Relaxed crystal structures

Ta3W2Os (Cmmm), relaxed in r2SCAN:
{"group": "Cmmm", "cell": {"a": 4.535, "b": 13.601, "c": 6.421}, "sites": [["Ta", "4k", 0, 0, 0.2508], ["Ta", "8n", 0, 0.333, 0.2506], ["W", "2b", 0.5, 0, 0], ["W", "2c", 0.5, 0, 0.5], ["W", "4i", 0, 0.1673, 0], ["Os", "4j", 0, 0.1672, 0.5]]}

TaWB (Fmmm), relaxed in r2SCAN:
{"group": "Fmmm", "cell": {"a": 7.953, "b": 8.02, "c": 4.838}, "sites": [["Ta", "8g", 0.1711, 0, 0], ["W", "8h", 0, 0.3289, 0], ["B", "8f", 0.25, 0.25, 0.25]]}

TaWB (C2/m), no spin, relaxed in r2SCAN:
{"group": "I2/m", "cell": {"a": 5.627, "b": 4.852, "c": 5.649, "beta": 90.23}, "sites": [["Ta", "4i", 0.1814, 0, 0.1597], ["W", "4i", 0.6625, 0, 0.322], ["B", "4h", 0, 0.2072, 0.5]]}
